Relaxed structures: MgAg2MnO4

One point defect at a time was put into MgAg2MnO4: Mn vacancy; Ag-on-Mn antisite; Ag vacancy (site 1 of 2). The perfect cell has 32 atoms. Its lattice was held, and the atoms relaxed.

MgAg2MnO4 (P2/m), spin-polarized, relaxed in r2SCAN (VASP):
{"group": "P2/m", "cell": {"a": 5.184, "b": 2.961, "c": 6.405, "beta": 106.46}, "sites": [["Ag", "1a", 0, 0, 0], ["Ag", "1e", 0.5, 0.5, 0], ["Mg", "1f", 0, 0.5, 0.5], ["Mn", "1g", 0.5, 0, 0.5], ["O", "2m", 0.1334, 0, 0.3379], ["O", "2n", 0.4084, 0.5, 0.6611]]}

A neutral Mn vacancy in MgAg2MnO4 (P2/m), 32-atom cell, spin-polarized, relaxed in r2SCAN (VASP):
{"group": "C2/m", "cell": {"a": 10.367, "b": 11.845, "c": 7.006, "beta": 118.75}, "sites": [["Ag", "2a", 0, 0, 0], ["Ag", "2b", 0, 0.5, 0], ["Ag", "4g", 0, 0.2514, 0], ["Ag", "8j", 0.2498, 0.1266, 0.004], ["Mg", "8j", 0.2492, 0.1255, 0.5006], ["Mn", "2d", 0, 0.5, 0.5], ["Mn", "4h", 0, 0.2445, 0.5], ["O", "4i", 0.1025, 0.5, 0.3338], ["O", "4i", 0.1274, 0, 0.309], ["O", "8j", 0.0997, 0.25, 0.3332], ["O", "8j", 0.1242, 0.3778, 0.6596], ["O", "8j", 0.1421, 0.1513, 0.6756]]}

A neutral Mn vacancy in MgAg2MnO4 (P2/m), 32-atom cell, spin-polarized, relaxed in PBEsol (VASP) (doubtful):
{"group": "C2/m", "cell": {"a": 10.341, "b": 11.809, "c": 6.973, "beta": 119.07}, "sites": [["Ag", "2a", 0, 0, 0], ["Ag", "2b", 0, 0.5, 0], ["Ag", "4g", 0, 0.2519, 0], ["Ag", "8j", 0.2489, 0.1266, 0.0037], ["Mg", "8j", 0.2478, 0.1249, 0.4973], ["Mn", "2d", 0, 0.5, 0.5], ["Mn", "4h", 0, 0.2439, 0.5], ["O", "4i", 0.101, 0.5, 0.3336], ["O", "4i", 0.1221, 0, 0.314], ["O", "8j", 0.098, 0.2513, 0.3332], ["O", "8j", 0.1235, 0.3784, 0.6603], ["O", "8j", 0.1404, 0.1536, 0.6752]]}

A neutral Ag-on-Mn antisite in MgAg2MnO4 (P2/m), 32-atom cell, spin-polarized, relaxed in r2SCAN (VASP):
{"group": "C2/m", "cell": {"a": 10.367, "b": 11.845, "c": 7.006, "beta": 118.75}, "sites": [["Ag", "2a", 0, 0, 0], ["Ag", "2b", 0, 0.5, 0], ["Ag", "2c", 0, 0, 0.5], ["Ag", "4g", 0, 0.2502, 0], ["Ag", "8j", 0.2475, 0.3725, 0.9955], ["Mg", "8j", 0.2477, 0.3733, 0.4965], ["Mn", "2d", 0, 0.5, 0.5], ["Mn", "4h", 0, 0.2543, 0.5], ["O", "4i", 0.1014, 0.5, 0.3358], ["O", "4i", 0.1121, 0, 0.3338], ["O", "8j", 0.1007, 0.2502, 0.3361], ["O", "8j", 0.127, 0.3777, 0.6598], ["O", "8j", 0.1369, 0.1404, 0.6718]]}

A neutral Ag-on-Mn antisite in MgAg2MnO4 (P2/m), 32-atom cell, spin-polarized, relaxed in PBEsol (VASP):
{"group": "C2/m", "cell": {"a": 10.341, "b": 11.809, "c": 6.973, "beta": 119.07}, "sites": [["Ag", "2a", 0, 0, 0], ["Ag", "2b", 0, 0.5, 0], ["Ag", "2c", 0, 0, 0.5], ["Ag", "4g", 0, 0.2507, 0], ["Ag", "8j", 0.2476, 0.3718, 0.9954], ["Mg", "8j", 0.2482, 0.3733, 0.4969], ["Mn", "2d", 0, 0.5, 0.5], ["Mn", "4h", 0, 0.2547, 0.5], ["O", "4i", 0.0998, 0.5, 0.3342], ["O", "4i", 0.1113, 0, 0.3323], ["O", "8j", 0.099, 0.2506, 0.3344], ["O", "8j", 0.1274, 0.3782, 0.661], ["O", "8j", 0.1378, 0.1423, 0.6734]]}

A neutral Ag vacancy (site 1 of 2) in MgAg2MnO4 (P2/m), 32-atom cell, spin-polarized, relaxed in r2SCAN (VASP):
{"group": "C2/m", "cell": {"a": 10.367, "b": 11.845, "c": 7.006, "beta": 118.75}, "sites": [["Ag", "2b", 0, 0.5, 0], ["Ag", "4g", 0, 0.2499, 0], ["Ag", "8j", 0.2462, 0.1245, 0.0003], ["Mg", "8j", 0.2472, 0.1249, 0.4972], ["Mn", "2c", 0, 0, 0.5], ["Mn", "2d", 0, 0.5, 0.5], ["Mn", "4h", 0, 0.2508, 0.5], ["O", "4i", 0.1008, 0, 0.348], ["O", "4i", 0.1027, 0.5, 0.3378], ["O", "8j", 0.1022, 0.2513, 0.3373], ["O", "8j", 0.1258, 0.1272, 0.6631], ["O", "8j", 0.1271, 0.376, 0.6617]]}

A neutral Ag vacancy (site 1 of 2) in MgAg2MnO4 (P2/m), 32-atom cell, spin-polarized, relaxed in PBEsol (VASP):
{"group": "C2/m", "cell": {"a": 10.341, "b": 11.809, "c": 6.973, "beta": 119.07}, "sites": [["Ag", "2b", 0, 0.5, 0], ["Ag", "4g", 0, 0.2508, 0], ["Ag", "8j", 0.2488, 0.1254, 0.0002], ["Mg", "8j", 0.2474, 0.1249, 0.4977], ["Mn", "2c", 0, 0, 0.5], ["Mn", "2d", 0, 0.5, 0.5], ["Mn", "4h", 0, 0.2509, 0.5], ["O", "4i", 0.0976, 0, 0.3479], ["O", "4i", 0.1012, 0.5, 0.3372], ["O", "8j", 0.1005, 0.251, 0.336], ["O", "8j", 0.1262, 0.1273, 0.6643], ["O", "8j", 0.1273, 0.3759, 0.6626]]}
